Relaxed structures: I-42d CuAlS2(110) on Cmcm YBO3(100)

3 cells of CuAlS2(110) on 2 of YBO3(100), with [1-11] along [010]; the film is strained by +1.6% and −3.3% in the plane and +0.5% along its normal. The learned potential PET-MAD placed the film on the substrate, for up to three pairs of terminations. DFT then relaxed up to 6 Å on each side of the interface, with the rest of the substrate held and the rest of the film rigid, and the same atoms of each slab alone.

The interface (30 Al, 48 B, 30 Cu, 144 O, 60 S and 48 Y atoms), relaxed in r2SCAN+rVV10:
360
Lattice="6.5191 0 0 0 17.6316 0 0 0 53.76" pbc="T T F"
O 2.041 0.922 6.879
O 2.041 3.487 6.881
O 4.481 5.329 6.877
O 4.48 7.894 6.877
O 2.041 9.738 6.879
O 2.041 12.303 6.881
O 4.481 14.145 6.877
O 4.48 16.709 6.877
Y -0.001 0 7.208
Y 0.003 4.41 7.207
Y -0.001 8.816 7.208
Y 0.003 13.226 7.207
B 1.791 2.205 7.444
B 4.728 6.612 7.442
B 1.791 11.02 7.444
B 4.728 15.427 7.442
O 0.221 2.204 7.619
O 6.301 6.612 7.619
O 0.221 11.02 7.619
O 6.301 15.428 7.619
Y 3.259 0 8.672
Y 3.26 4.408 8.675
Y 3.259 8.816 8.672
Y 3.26 13.224 8.675
O 2.461 2.203 8.821
O 4.06 6.611 8.819
O 2.461 11.019 8.821
O 4.06 15.427 8.819
O 5.298 0.928 8.911
B 5.988 2.205 8.915
O 5.303 3.486 8.913
O 1.223 5.336 8.913
B 0.532 6.613 8.916
O 1.217 7.893 8.914
O 5.298 9.743 8.911
B 5.988 11.021 8.915
O 5.303 12.302 8.913
O 1.223 14.152 8.913
B 0.532 15.428 8.916
O 1.217 16.709 8.914
O 0.357 2.203 10.091
O 6.162 6.61 10.091
O 0.357 11.019 10.091
O 6.162 15.426 10.091
B 1.883 2.203 10.217
B 4.636 6.611 10.217
B 1.883 11.019 10.217
B 4.636 15.427 10.217
Y 0 0 10.837
O 2.224 0.961 10.841
O 2.225 3.446 10.839
Y 0 4.407 10.837
O 4.294 5.369 10.84
O 4.295 7.854 10.839
Y 0 8.815 10.837
O 2.224 9.777 10.841
O 2.225 12.262 10.839
Y 0 13.223 10.837
O 4.294 14.184 10.84
O 4.295 16.67 10.839
O 5.487 0.953 12.538
O 5.487 3.454 12.538
O 1.032 5.361 12.538
O 1.032 7.862 12.538
O 5.487 9.769 12.538
O 5.487 12.27 12.538
O 1.032 14.177 12.538
O 1.032 16.678 12.538
Y 3.26 0 12.595
Y 3.26 4.408 12.595
Y 3.26 8.816 12.595
Y 3.26 13.224 12.595
B 5.127 2.204 13.157
B 1.392 6.612 13.157
B 5.127 11.02 13.157
B 1.392 15.428 13.157
O 3.627 2.204 13.292
O 2.892 6.612 13.292
O 3.627 11.02 13.292
O 2.892 15.428 13.292
Y 0 0 14.522
O 2.052 0.935 14.522
B 2.76 2.204 14.522
O 5.753 2.204 14.522
O 2.052 3.472 14.522
Y 0 4.408 14.522
O 4.467 5.343 14.522
O 0.766 6.612 14.522
B 3.759 6.612 14.522
O 4.467 7.88 14.522
Y 0 8.816 14.522
O 2.052 9.751 14.522
B 2.76 11.02 14.522
O 5.753 11.02 14.522
O 2.052 12.288 14.522
Y 0 13.224 14.522
O 4.467 14.159 14.522
O 0.766 15.428 14.522
B 3.759 15.428 14.522
O 4.467 16.696 14.522
O 3.627 2.204 15.753
O 2.892 6.612 15.753
O 3.627 11.02 15.753
O 2.892 15.428 15.753
B 5.127 2.204 15.888
B 1.392 6.612 15.888
B 5.127 11.02 15.888
B 1.392 15.428 15.888
Y 3.26 0 16.45
Y 3.26 4.408 16.45
Y 3.26 8.816 16.45
Y 3.26 13.224 16.45
O 5.487 0.953 16.506
O 5.487 3.454 16.506
O 1.032 5.361 16.506
O 1.032 7.862 16.506
O 5.487 9.769 16.506
O 5.487 12.27 16.506
O 1.032 14.177 16.506
O 1.032 16.678 16.506
Y 0 0 18.25
O 2.228 0.953 18.192
O 2.228 3.454 18.192
Y 0 4.408 18.25
O 4.291 5.361 18.192
O 4.291 7.862 18.192
Y 0 8.816 18.25
O 2.228 9.769 18.192
O 2.228 12.27 18.192
Y 0 13.224 18.25
O 4.291 14.177 18.192
O 4.291 16.678 18.192
B 1.868 2.204 18.811
B 4.651 6.612 18.811
B 1.868 11.02 18.811
B 4.651 15.428 18.811
O 0.368 2.204 18.946
O 6.152 6.612 18.946
O 0.368 11.02 18.946
O 6.152 15.428 18.946
Y 3.26 0 20.177
O 5.312 0.935 20.177
O 2.494 2.204 20.177
B 6.02 2.204 20.177
O 5.312 3.472 20.177
Y 3.26 4.408 20.177
O 1.207 5.343 20.177
B 0.499 6.612 20.177
O 4.026 6.612 20.177
O 1.207 7.88 20.177
Y 3.26 8.816 20.177
O 5.312 9.751 20.177
O 2.494 11.02 20.177
B 6.02 11.02 20.177
O 5.312 12.288 20.177
Y 3.26 13.224 20.177
O 1.207 14.159 20.177
B 0.499 15.428 20.177
O 4.026 15.428 20.177
O 1.207 16.696 20.177
O 0.368 2.204 21.407
O 6.152 6.612 21.407
O 0.368 11.02 21.407
O 6.152 15.428 21.407
B 1.868 2.204 21.542
B 4.651 6.612 21.542
B 1.868 11.02 21.542
B 4.651 15.428 21.542
Y 0 0 22.104
Y 0 4.408 22.104
Y 0 8.816 22.104
Y 0 13.224 22.104
O 2.228 0.953 22.161
O 2.228 3.454 22.161
O 4.291 5.361 22.161
O 4.291 7.862 22.161
O 2.228 9.769 22.161
O 2.228 12.27 22.161
O 4.291 14.177 22.161
O 4.291 16.678 22.161
O 1.055 7.88 23.815
O 5.485 9.754 23.837
O 1.034 16.61 23.808
O 5.504 3.482 23.892
Y 3.268 4.389 23.897
O 1.001 5.4 23.851
Y 3.259 8.816 23.88
O 5.5 12.239 23.858
Y 3.27 13.205 23.898
O 1.024 14.115 23.856
Y 3.236 17.605 23.898
O 5.573 1.011 24.007
B 1.394 6.641 24.449
B 5.136 11.005 24.468
B 1.375 15.376 24.451
O 3.636 2.203 24.584
B 5.131 2.256 24.568
O 2.887 6.606 24.584
O 3.634 10.994 24.605
O 2.883 15.364 24.572
O 1.974 0.949 25.676
B 2.685 2.209 25.75
O 2.017 3.501 25.707
O 4.448 16.633 25.726
Y 0.03 4.491 25.795
B 3.736 6.626 25.817
O 0.753 6.703 25.819
O 4.447 7.887 25.803
Y 6.499 8.83 25.773
O 2.028 9.761 25.815
B 2.786 11.007 25.834
O 5.768 10.963 25.837
O 4.503 14.107 25.79
O 0.778 15.365 25.835
B 3.776 15.364 25.771
O 4.42 5.342 25.87
O 2.131 12.294 25.887
Y 0.028 13.172 25.924
Y 6.474 17.612 25.948
O 5.624 2.463 26.05
O 3.411 2.196 27.019
O 2.855 6.69 27.029
O 2.959 15.342 27.023
O 3.657 10.915 27.054
B 1.36 6.614 27.189
B 5.161 10.964 27.225
B 1.445 15.466 27.179
B 4.902 2.088 27.334
Y 3.171 17.575 27.523
O 5.272 0.768 27.634
Y 3.167 8.808 27.64
Y 3.191 4.479 27.691
O 1.098 5.327 27.69
Y 3.41 13.163 27.728
O 1.128 16.715 27.728
O 5.55 9.627 27.817
O 5.444 12.224 27.778
O 0.983 7.875 27.901
O 1.141 14.234 27.885
O 4.914 3.037 28.471
Al 6.11 8.363 29.099
S 5.224 6.234 29.258
S 1.449 11.755 29.394
Al 0.779 13.867 29.584
S 5.244 14.794 29.612
S 1.763 3.142 29.732
Al 4.018 2.417 29.92
Cu 0.736 5.348 29.943
Cu 5.529 16.979 30.025
S 3.514 0.288 30.082
S 3.811 9.113 30.112
Cu 3.274 11.27 30.426
S 0.328 8.97 31.261
S 2.139 14.77 31.305
Cu 4.722 5.607 31.386
Al 0.541 2.514 31.544
S 2.355 6.052 31.503
Cu 0.514 11.251 31.463
S 0.307 0.258 31.593
Al 2.436 8.288 31.622
Al 4.327 14.246 31.596
S 4.949 3.321 31.691
S 4.806 12.054 31.75
Cu 2.363 16.971 31.792
Cu 5.778 8.421 33.283
Cu 3.656 2.513 33.382
Al 1.367 5.421 33.434
S 5.734 6.13 33.437
S 1.418 11.97 33.447
Cu 1.277 14.282 33.421
S 5.586 14.969 33.36
Al 5.716 17.2 33.443
S 3.564 0.24 33.49
S 1.478 3.18 33.467
S 3.55 9.015 33.463
Al 3.564 11.245 33.475
S 0.308 0.24 35.281
Cu 0.279 2.519 35.322
S 4.611 3.178 35.334
Al 4.63 5.415 35.294
S 2.481 6.117 35.281
Cu 2.452 8.397 35.322
S 0.265 9.056 35.334
Al 0.284 11.292 35.294
S 4.654 11.994 35.281
Cu 4.625 14.274 35.322
S 2.438 14.933 35.334
Al 2.457 17.17 35.294
S 3.524 0.24 37.157
Al 3.544 2.477 37.196
S 1.395 3.181 37.209
Cu 1.364 5.462 37.169
S 5.697 6.117 37.157
Al 5.717 8.354 37.196
S 3.568 9.058 37.209
Cu 3.537 11.339 37.169
S 1.351 11.994 37.157
Al 1.371 14.231 37.196
S 5.741 14.935 37.209
Cu 5.71 17.216 37.169
Al 0.284 2.477 39.043
S 4.654 3.179 39.03
Al 2.457 8.354 39.043
S 0.308 9.056 39.03
Al 4.63 14.231 39.043
S 2.481 14.933 39.03
S 0.265 0.24 39.083
Cu 4.625 5.458 39.072
S 2.438 6.117 39.083
Cu 0.279 11.335 39.072
S 4.611 11.994 39.083
Cu 2.452 17.212 39.072
Cu 3.537 2.523 40.919
S 1.351 3.178 40.906
Al 1.371 5.415 40.945
Cu 5.71 8.401 40.919
S 3.524 9.055 40.906
Al 3.544 11.293 40.945
Cu 1.364 14.278 40.919
S 5.697 14.933 40.906
Al 5.717 17.17 40.945
S 3.568 0.242 40.958
S 5.741 6.12 40.958
S 1.395 11.997 40.958
S 0.321 0.232 42.792
S 4.602 3.182 42.814
Al 4.655 5.415 42.797
S 2.494 6.11 42.792
S 0.256 9.059 42.814
Al 0.309 11.293 42.797
S 4.667 11.987 42.792
S 2.429 14.936 42.814
Al 2.482 17.17 42.797
Cu 0.267 2.52 42.852
Cu 2.44 8.397 42.852
Cu 4.613 14.274 42.852
S 3.617 0.259 44.605
S 5.79 6.136 44.605
S 1.444 12.014 44.605
Al 3.507 2.502 44.7
S 1.387 3.278 44.696
Al 5.68 8.379 44.7
S 3.56 9.156 44.696
Al 1.334 14.256 44.7
S 5.733 15.033 44.696
Cu 1.576 5.635 44.875
Cu 3.749 11.513 44.875
Cu 5.922 17.39 44.875
Al 6.491 2.104 45.958
Cu 4.271 5.3 45.978
Al 2.145 7.981 45.958
Cu 6.444 11.177 45.978
Al 4.318 13.859 45.958
Cu 2.098 17.054 45.978
S 4.615 3.13 46.531
S 0.269 9.007 46.531
S 2.442 14.884 46.531
S 0.287 0.216 46.915
S 2.46 6.093 46.915
S 4.633 11.97 46.915

The slab of Cmcm YBO3(100) alone (48 B, 144 O and 48 Y atoms), relaxed in r2SCAN+rVV10:
240
Lattice="6.5191 0 0 0 17.6316 0 0 0 34.56" pbc="T T F"
O 2.041 0.922 6.808
O 2.041 3.487 6.81
O 4.481 5.329 6.807
O 4.48 7.894 6.807
O 2.041 9.738 6.808
O 2.041 12.303 6.81
O 4.481 14.145 6.807
O 4.48 16.709 6.807
Y -0.001 0 7.137
Y 0.003 4.41 7.137
Y -0.001 8.816 7.137
Y 0.003 13.226 7.137
B 1.791 2.205 7.374
B 4.728 6.612 7.371
B 1.791 11.02 7.374
B 4.728 15.427 7.371
O 0.221 2.204 7.549
O 6.301 6.612 7.548
O 0.221 11.02 7.549
O 6.301 15.428 7.548
Y 3.259 0 8.602
Y 3.26 4.408 8.605
Y 3.259 8.816 8.602
Y 3.26 13.224 8.605
O 4.06 6.611 8.749
O 4.06 15.427 8.749
O 5.298 0.928 8.841
O 2.461 2.203 8.751
B 5.988 2.205 8.845
O 5.303 3.486 8.842
O 1.223 5.336 8.843
B 0.532 6.613 8.846
O 1.217 7.893 8.844
O 5.298 9.743 8.841
O 2.461 11.019 8.751
B 5.988 11.021 8.845
O 5.303 12.302 8.842
O 1.223 14.152 8.843
B 0.532 15.428 8.846
O 1.217 16.709 8.844
O 0.357 2.203 10.021
O 6.162 6.61 10.021
O 0.357 11.019 10.021
O 6.162 15.426 10.021
B 1.883 2.203 10.147
B 4.636 6.611 10.147
B 1.883 11.019 10.147
B 4.636 15.427 10.147
Y 0 0 10.767
O 2.224 0.961 10.77
O 2.225 3.446 10.768
Y 0 4.407 10.767
O 4.294 5.369 10.77
O 4.295 7.854 10.769
Y 0 8.815 10.767
O 2.224 9.777 10.77
O 2.225 12.262 10.768
Y 0 13.223 10.767
O 4.294 14.184 10.77
O 4.295 16.67 10.769
Y 3.26 0 12.525
O 5.487 0.953 12.468
O 5.487 3.454 12.468
Y 3.26 4.408 12.525
O 1.032 5.361 12.468
O 1.032 7.862 12.468
Y 3.26 8.816 12.525
O 5.487 9.769 12.468
O 5.487 12.27 12.468
Y 3.26 13.224 12.525
O 1.032 14.177 12.468
O 1.032 16.678 12.468
B 5.127 2.204 13.086
B 1.392 6.612 13.086
B 5.127 11.02 13.086
B 1.392 15.428 13.086
O 3.627 2.204 13.222
O 2.892 6.612 13.222
O 3.627 11.02 13.222
O 2.892 15.428 13.222
Y 0 0 14.452
O 2.052 0.935 14.452
B 2.76 2.204 14.452
O 5.753 2.204 14.452
O 2.052 3.472 14.452
Y 0 4.408 14.452
O 4.467 5.343 14.452
O 0.766 6.612 14.452
B 3.759 6.612 14.452
O 4.467 7.88 14.452
Y 0 8.816 14.452
O 2.052 9.751 14.452
B 2.76 11.02 14.452
O 5.753 11.02 14.452
O 2.052 12.288 14.452
Y 0 13.224 14.452
O 4.467 14.159 14.452
O 0.766 15.428 14.452
B 3.759 15.428 14.452
O 4.467 16.696 14.452
O 3.627 2.204 15.682
O 2.892 6.612 15.682
O 3.627 11.02 15.682
O 2.892 15.428 15.682
B 5.127 2.204 15.818
B 1.392 6.612 15.818
B 5.127 11.02 15.818
B 1.392 15.428 15.818
Y 3.26 0 16.379
O 5.487 0.953 16.436
O 5.487 3.454 16.436
Y 3.26 4.408 16.379
O 1.032 5.361 16.436
O 1.032 7.862 16.436
Y 3.26 8.816 16.379
O 5.487 9.769 16.436
O 5.487 12.27 16.436
Y 3.26 13.224 16.379
O 1.032 14.177 16.436
O 1.032 16.678 16.436
O 2.228 0.953 18.122
O 2.228 3.454 18.122
O 4.291 5.361 18.122
O 4.291 7.862 18.122
O 2.228 9.769 18.122
O 2.228 12.27 18.122
O 4.291 14.177 18.122
O 4.291 16.678 18.122
Y 0 0 18.179
Y 0 4.408 18.179
Y 0 8.816 18.179
Y 0 13.224 18.179
B 1.868 2.204 18.741
B 4.651 6.612 18.741
B 1.868 11.02 18.741
B 4.651 15.428 18.741
O 0.368 2.204 18.876
O 6.152 6.612 18.876
O 0.368 11.02 18.876
O 6.152 15.428 18.876
Y 3.26 0 20.106
O 5.312 0.935 20.106
O 2.494 2.204 20.106
B 6.02 2.204 20.106
O 5.312 3.472 20.106
Y 3.26 4.408 20.106
O 1.207 5.343 20.106
B 0.499 6.612 20.106
O 4.026 6.612 20.106
O 1.207 7.88 20.106
Y 3.26 8.816 20.106
O 5.312 9.751 20.106
O 2.494 11.02 20.106
B 6.02 11.02 20.106
O 5.312 12.288 20.106
Y 3.26 13.224 20.106
O 1.207 14.159 20.106
B 0.499 15.428 20.106
O 4.026 15.428 20.106
O 1.207 16.696 20.106
O 0.368 2.204 21.337
O 6.152 6.612 21.337
O 0.368 11.02 21.337
O 6.152 15.428 21.337
B 1.868 2.204 21.472
B 4.651 6.612 21.472
B 1.868 11.02 21.472
B 4.651 15.428 21.472
Y 0 0 22.033
Y 0 4.408 22.033
Y 0 8.816 22.033
Y 0 13.224 22.033
O 2.228 0.953 22.09
O 2.228 3.454 22.09
O 4.291 5.361 22.09
O 4.291 7.862 22.09
O 2.228 9.769 22.09
O 2.228 12.27 22.09
O 4.291 14.177 22.09
O 4.291 16.678 22.09
Y 3.26 0 23.794
O 5.486 0.959 23.786
O 5.486 3.45 23.786
Y 3.26 4.408 23.794
O 1.034 5.367 23.786
O 1.033 7.858 23.787
Y 3.26 8.816 23.794
O 5.486 9.775 23.786
O 5.486 12.265 23.786
Y 3.26 13.224 23.794
O 1.033 14.183 23.786
O 1.033 16.673 23.787
B 5.149 2.204 24.407
B 1.37 6.612 24.407
B 5.149 11.02 24.407
B 1.37 15.428 24.407
O 3.619 2.204 24.534
O 2.9 6.612 24.534
O 3.619 11.02 24.533
O 2.9 15.428 24.534
O 2.044 0.926 25.716
B 2.736 2.205 25.713
O 2.044 3.483 25.716
O 4.475 5.334 25.716
B 3.784 6.612 25.713
O 4.475 7.891 25.716
O 2.044 9.742 25.716
B 2.736 11.02 25.713
O 2.044 12.299 25.716
O 4.475 14.149 25.716
B 3.784 15.428 25.712
O 4.475 16.707 25.716
O 5.726 2.204 25.8
O 0.793 6.612 25.8
O 5.727 11.02 25.8
O 0.793 15.428 25.8
Y 0 0 25.938
Y 0 4.408 25.939
Y 0 8.816 25.938
Y 0 13.224 25.939
O 3.491 2.205 27
O 3.029 6.612 27
O 3.491 11.02 27
O 3.029 15.428 27
B 5.061 2.204 27.183
B 1.459 6.612 27.184
B 5.06 11.02 27.183
B 1.459 15.428 27.184
Y 3.26 0.001 27.427
Y 3.26 4.409 27.428
Y 3.26 8.816 27.427
Y 3.26 13.224 27.427
O 5.312 0.92 27.745
O 5.313 3.489 27.745
O 1.208 5.327 27.746
O 1.207 7.897 27.745
O 5.312 9.735 27.745
O 5.313 12.305 27.745
O 1.208 14.143 27.746
O 1.207 16.713 27.745

The strained slab of I-42d CuAlS2(110) alone (30 Al, 30 Cu and 60 S atoms), relaxed in r2SCAN+rVV10:
120
Lattice="6.5191 0 0 0 17.6316 0 0 0 30.72" pbc="T T F"
S 3.513 0.208 6.548
S 5.686 6.085 6.548
S 1.34 11.963 6.548
S 1.331 3.142 6.931
S 3.504 9.018 6.931
S 5.677 14.896 6.932
Al 3.214 2.111 7.496
Cu 1 5.323 7.47
Al 5.388 7.988 7.496
Cu 3.173 11.199 7.469
Al 1.041 13.866 7.496
Cu 5.345 17.077 7.47
Cu 4.804 5.62 8.59
Cu 0.456 11.497 8.59
Cu 2.63 17.374 8.59
Al 0.234 2.513 8.769
S 4.627 3.278 8.777
Al 2.407 8.39 8.768
S 0.281 9.155 8.777
Al 4.58 14.268 8.768
S 2.454 15.032 8.777
S 0.331 0.27 8.869
S 2.505 6.147 8.869
S 4.677 12.024 8.869
Cu 3.508 2.531 10.635
Cu 5.681 8.409 10.635
Cu 1.335 14.286 10.636
S 3.555 0.239 10.683
S 1.317 3.194 10.657
Al 1.37 5.429 10.684
S 5.728 6.116 10.683
S 3.49 9.071 10.657
Al 3.543 11.306 10.684
S 1.382 11.993 10.683
S 5.663 14.948 10.657
Al 5.716 17.183 10.684
S 0.286 0.252 12.521
Al 4.608 5.428 12.534
S 2.459 6.13 12.521
Al 0.262 11.305 12.534
S 4.632 12.007 12.521
Al 2.435 17.182 12.534
Cu 0.257 2.532 12.563
S 4.589 3.191 12.574
Cu 2.43 8.409 12.563
S 0.243 9.068 12.574
Cu 4.603 14.286 12.563
S 2.416 14.945 12.574
S 3.502 0.252 14.397
Al 3.522 2.489 14.436
S 1.373 3.193 14.45
Cu 1.342 5.474 14.41
S 5.675 6.129 14.397
Al 5.695 8.366 14.436
S 3.546 9.07 14.45
Cu 3.515 11.352 14.41
S 1.329 12.006 14.397
Al 1.349 14.243 14.436
S 5.719 14.948 14.45
Cu 5.688 17.229 14.41
S 0.243 0.252 16.323
Al 0.262 2.489 16.283
S 4.632 3.191 16.27
Cu 4.603 5.47 16.312
S 2.416 6.129 16.323
Al 2.435 8.366 16.283
S 0.286 9.068 16.27
Cu 0.257 11.348 16.312
S 4.589 12.007 16.323
Al 4.608 14.243 16.283
S 2.459 14.945 16.27
Cu 2.43 17.225 16.312
S 1.329 3.191 18.147
S 3.502 9.068 18.147
S 5.675 14.945 18.147
S 3.546 0.255 18.199
Cu 3.515 2.536 18.159
Al 1.349 5.428 18.185
S 5.719 6.132 18.199
Cu 5.688 8.413 18.159
Al 3.522 11.305 18.185
S 1.373 12.009 18.199
Cu 1.342 14.29 18.159
Al 5.695 17.182 18.185
S 0.299 0.245 20.032
Al 4.633 5.428 20.037
S 2.472 6.122 20.032
Al 0.287 11.305 20.037
S 4.645 11.999 20.032
Al 2.46 17.182 20.037
Cu 0.245 2.532 20.092
S 4.58 3.194 20.054
Cu 2.418 8.409 20.092
S 0.235 9.071 20.054
Cu 4.591 14.286 20.092
S 2.408 14.948 20.054
S 3.595 0.272 21.845
S 5.768 6.149 21.845
S 1.422 12.026 21.845
Al 3.485 2.514 21.94
S 1.365 3.291 21.936
Al 5.659 8.392 21.94
S 3.539 9.168 21.936
Al 1.312 14.269 21.94
S 5.712 15.045 21.936
Cu 1.554 5.648 22.116
Cu 3.727 11.525 22.116
Cu 5.9 17.402 22.116
Al 6.47 2.117 23.199
Cu 4.249 5.312 23.219
Al 2.123 7.994 23.199
Cu 6.422 11.19 23.219
Al 4.296 13.871 23.199
Cu 2.076 17.067 23.219
S 4.593 3.142 23.771
S 0.247 9.019 23.771
S 2.42 14.896 23.771
S 0.265 0.228 24.155
S 2.438 6.105 24.155
S 4.611 11.982 24.155
